Relaxed surfaces of Ga3Al2AsO10 (R-3)

Miller indices refer to the conventional cell with roughly a = 4.9 Å, c = 46.5 Å. A slab's termination, or an adsorbate's site, needn't be the most stable one. Unless it was free, the lattice is the bulk crystal's, which may come from another functional.

A (0001) slab (4 Al, 2 As, 6 Ga and 20 O atoms), relaxed in r2SCAN+rVV10:
32
Lattice="4.8745 0 0 -2.4372 4.2214 0 0 0 29.5871" pbc="T T F"
O 0 0 6.951
As 0 0 8.539
O 3.29 0.07 9.317
O 0.853 1.337 9.317
O 3.169 2.814 9.317
Ga 0 2.814 10.151
Ga 2.437 1.407 10.611
O -0.737 1.511 11.539
O 1.497 2.828 11.539
O -0.76 4.104 11.539
Al 0 0 12.384
Al 0 2.814 12.827
O 0.7 1.307 13.663
O -1.655 2.962 13.663
O 0.956 4.174 13.663
Ga 2.437 1.407 14.449
Ga 0 0 15.138
O 1.738 0.1 15.924
O 3.919 1.455 15.924
O 1.655 2.666 15.924
Al 0 2.814 16.76
Al 2.437 1.407 17.204
O 0.76 1.524 18.048
O -1.497 2.801 18.048
O 0.737 4.118 18.048
Ga 0 0 18.976
Ga 0 2.814 19.436
O 1.584 0.07 20.27
O 4.022 1.337 20.27
O 1.706 2.815 20.27
As 2.437 1.407 21.048
O 2.437 1.407 22.636

A (0001) slab (8 Al, 4 As, 12 Ga and 40 O atoms), relaxed in r2SCAN+rVV10 with the first 34 atoms held:
64
Lattice="4.8745 0 0 -2.4372 4.2214 0 0 0 45.0479" pbc="T T F"
Ga 2.437 1.407 14.451
Ga 0 0 15.136
O 1.736 0.1 15.924
O 3.919 1.454 15.924
O 1.656 2.667 15.924
Al 0 2.814 16.766
Al 2.437 1.407 17.202
O 0.76 1.53 18.047
O -1.492 2.798 18.047
O 0.732 4.115 18.047
Ga 0 0 18.943
Ga 0 2.814 19.468
O 1.574 0.092 20.248
O 4.008 1.317 20.248
O 1.73 2.812 20.248
As 2.437 1.407 21.021
O 0 2.814 22.431
O 2.437 1.407 22.617
As 0 2.814 24.027
O 0.707 1.409 24.8
O -1.57 2.905 24.8
O 0.864 4.129 24.8
Ga 2.437 1.407 25.58
Ga 0 0 26.105
O 1.705 0.107 27.001
O 3.93 1.423 27.001
O 1.677 2.692 27.001
Al 0 2.814 27.846
Al 2.437 1.407 28.282
O 0.781 1.554 29.123
O -1.482 2.768 29.123
O 0.701 4.121 29.123
Ga 0 0 29.912
Ga 0 2.814 30.597
O 0 0 6.951
As 0 0 8.539
O 3.29 0.07 9.317
O 0.853 1.337 9.317
O 3.169 2.814 9.317
Ga 0 2.814 10.151
Ga 2.437 1.407 10.611
O -0.737 1.511 11.539
O 1.497 2.828 11.539
O -0.76 4.104 11.539
Al 0 0 12.384
Al 0 2.814 12.827
O 0.7 1.307 13.663
O -1.655 2.962 13.663
O 0.956 4.174 13.663
O 1.482 0.047 31.385
O 4.093 1.259 31.385
O 1.738 2.915 31.385
Al 2.437 1.407 32.221
Al 0 0 32.664
O 3.198 0.117 33.509
O 0.94 1.394 33.509
O 3.174 2.711 33.509
Ga 0 2.814 34.437
Ga 2.437 1.407 34.897
O -0.732 1.407 35.731
O 1.584 2.884 35.731
O -0.853 4.151 35.731
As 0 0 36.509
O 0 0 38.097
